Relaxed structures: MnTiCl6

Shear strain was applied to MnTiCl6 between [11-20] and [0001]. The strain is the decrease of the right angle between them, in hundredths of a radian. Only the atoms relaxed in the strained cells.

MnTiCl6 (R-3), spin-polarized, relaxed in HSE06 (VASP):
{"group": "R-3", "cell": {"a": 6.207, "c": 16.722}, "sites": [["Cl", "18f", 0.0123, 0.6974, 0.5801], ["Mn", "3a", 0, 0, 0], ["Ti", "3b", 0, 0, 0.5]]}

MnTiCl6 (R-3), spin-polarized, relaxed in LDA (SIESTA):
{"group": "R-3", "cell": {"a": 5.864, "c": 16.146}, "sites": [["Cl", "18f", 0.0039, 0.3438, 0.0846], ["Mn", "3a", 0, 0, 0], ["Ti", "3b", 0, 0, 0.5]]}

MnTiCl6 (R-3), +1.12% shear strain between [11-20] and [0001], spin-polarized, relaxed in HSE06 (VASP):
{"group": "P-1", "cell": {"a": 6.209, "b": 6.209, "c": 6.598, "alpha": 89.73, "beta": 62.24, "gamma": 60.0}, "sites": [["Cl", "2i", 0.1432, 0.265, 0.742], ["Cl", "2i", 0.1461, 0.1182, 0.2611], ["Cl", "2i", 0.4738, 0.4072, 0.2597], ["Mn", "1a", 0, 0, 0], ["Ti", "1g", 0, 0.5, 0.5]]}

MnTiCl6 (R-3), +1.12% shear strain between [11-20] and [0001], spin-polarized, relaxed in PBEsol (Quantum ESPRESSO):
{"group": "P-1", "cell": {"a": 6.052, "b": 6.052, "c": 6.464, "alpha": 62.39, "beta": 89.73, "gamma": 60.0}, "sites": [["Cl", "2i", 0.1065, 0.1523, 0.257], ["Cl", "2i", 0.2599, 0.1505, 0.7463], ["Cl", "2i", 0.4087, 0.4839, 0.2551], ["Mn", "1a", 0, 0, 0], ["Ti", "1f", 0.5, 0, 0.5]]}

MnTiCl6 (R-3), +1.12% shear strain between [11-20] and [0001], spin-polarized, relaxed in r2SCAN (VASP):
{"group": "P-1", "cell": {"a": 6.13, "b": 6.13, "c": 6.561, "alpha": 89.73, "beta": 62.45, "gamma": 60.0}, "sites": [["Cl", "2i", 0.1503, 0.2621, 0.7439], ["Cl", "2i", 0.1526, 0.1091, 0.259], ["Cl", "2i", 0.4789, 0.4113, 0.2575], ["Mn", "1a", 0, 0, 0], ["Ti", "1g", 0, 0.5, 0.5]]}

MnTiCl6 (R-3), +1.12% shear strain between [11-20] and [0001], spin-polarized, relaxed in LDA (SIESTA):
{"group": "P-1", "cell": {"a": 5.864, "b": 5.864, "c": 6.33, "alpha": 89.73, "beta": 62.72, "gamma": 60.0}, "sites": [["Cl", "2i", 0.1664, 0.259, 0.7475], ["Cl", "2i", 0.1692, 0.0893, 0.2553], ["Cl", "2i", 0.4863, 0.4237, 0.2536], ["Mn", "1a", 0, 0, 0], ["Ti", "1g", 0, 0.5, 0.5]]}

MnTiCl6 (R-3), +2.25% shear strain between [11-20] and [0001], spin-polarized, relaxed in HSE06 (VASP):
{"group": "P-1", "cell": {"a": 6.209, "b": 6.209, "c": 6.568, "alpha": 89.45, "beta": 62.41, "gamma": 60.0}, "sites": [["Cl", "2i", 0.1442, 0.2647, 0.7436], ["Cl", "2i", 0.1443, 0.119, 0.2627], ["Cl", "2i", 0.4724, 0.407, 0.2599], ["Mn", "1a", 0, 0, 0], ["Ti", "1g", 0, 0.5, 0.5]]}

MnTiCl6 (R-3), +2.25% shear strain between [11-20] and [0001], spin-polarized, relaxed in PBEsol (Quantum ESPRESSO):
{"group": "P-1", "cell": {"a": 6.052, "b": 6.052, "c": 6.435, "alpha": 89.45, "beta": 62.57, "gamma": 60.0}, "sites": [["Cl", "2i", 0.1505, 0.1073, 0.2588], ["Cl", "2i", 0.1514, 0.2598, 0.7478], ["Cl", "2i", 0.4828, 0.4081, 0.255], ["Mn", "1a", 0, 0, 0], ["Ti", "1g", 0, 0.5, 0.5]]}

MnTiCl6 (R-3), +2.25% shear strain between [11-20] and [0001], spin-polarized, relaxed in r2SCAN (VASP):
{"group": "P-1", "cell": {"a": 6.13, "b": 6.13, "c": 6.531, "alpha": 89.45, "beta": 62.63, "gamma": 60.0}, "sites": [["Cl", "2i", 0.1509, 0.1099, 0.2605], ["Cl", "2i", 0.1514, 0.2619, 0.7454], ["Cl", "2i", 0.4777, 0.411, 0.2576], ["Mn", "1a", 0, 0, 0], ["Ti", "1g", 0, 0.5, 0.5]]}

MnTiCl6 (R-3), +2.25% shear strain between [11-20] and [0001], spin-polarized, relaxed in LDA (SIESTA):
{"group": "P-1", "cell": {"a": 5.864, "b": 5.864, "c": 6.302, "alpha": 89.45, "beta": 62.89, "gamma": 60.0}, "sites": [["Cl", "2i", 0.1675, 0.2589, 0.7489], ["Cl", "2i", 0.1678, 0.0901, 0.2568], ["Cl", "2i", 0.4855, 0.423, 0.2535], ["Mn", "1a", 0, 0, 0], ["Ti", "1g", 0, 0.5, 0.5]]}

MnTiCl6 (R-3), +3.38% shear strain between [11-20] and [0001], spin-polarized, relaxed in HSE06 (VASP):
{"group": "P-1", "cell": {"a": 6.209, "b": 6.209, "c": 6.539, "alpha": 89.18, "beta": 62.59, "gamma": 60.01}, "sites": [["Cl", "2i", 0.1424, 0.1197, 0.2645], ["Cl", "2i", 0.1453, 0.2646, 0.7452], ["Cl", "2i", 0.4709, 0.4069, 0.2599], ["Mn", "1a", 0, 0, 0], ["Ti", "1g", 0, 0.5, 0.5]]}

MnTiCl6 (R-3), +3.38% shear strain between [11-20] and [0001], spin-polarized, relaxed in PBEsol (Quantum ESPRESSO):
{"group": "P-1", "cell": {"a": 6.052, "b": 6.052, "c": 6.406, "alpha": 89.18, "beta": 62.74, "gamma": 60.01}, "sites": [["Cl", "2i", 0.1487, 0.108, 0.2606], ["Cl", "2i", 0.1524, 0.2598, 0.7494], ["Cl", "2i", 0.4817, 0.4076, 0.2549], ["Mn", "1a", 0, 0, 0], ["Ti", "1g", 0, 0.5, 0.5]]}

MnTiCl6 (R-3), +3.38% shear strain between [11-20] and [0001], spin-polarized, relaxed in r2SCAN (VASP):
{"group": "P-1", "cell": {"a": 6.13, "b": 6.13, "c": 6.502, "alpha": 89.18, "beta": 62.81, "gamma": 60.01}, "sites": [["Cl", "2i", 0.1492, 0.1106, 0.2621], ["Cl", "2i", 0.1525, 0.2618, 0.7468], ["Cl", "2i", 0.4765, 0.4106, 0.2576], ["Mn", "1a", 0, 0, 0], ["Ti", "1g", 0, 0.5, 0.5]]}

MnTiCl6 (R-3), +3.38% shear strain between [11-20] and [0001], spin-polarized, relaxed in LDA (SIESTA):
{"group": "P-1", "cell": {"a": 5.864, "b": 5.864, "c": 6.274, "alpha": 89.17, "beta": 63.07, "gamma": 60.01}, "sites": [["Cl", "2i", 0.1661, 0.0908, 0.2586], ["Cl", "2i", 0.1683, 0.259, 0.7504], ["Cl", "2i", 0.4849, 0.4221, 0.2534], ["Mn", "1a", 0, 0, 0], ["Ti", "1g", 0, 0.5, 0.5]]}
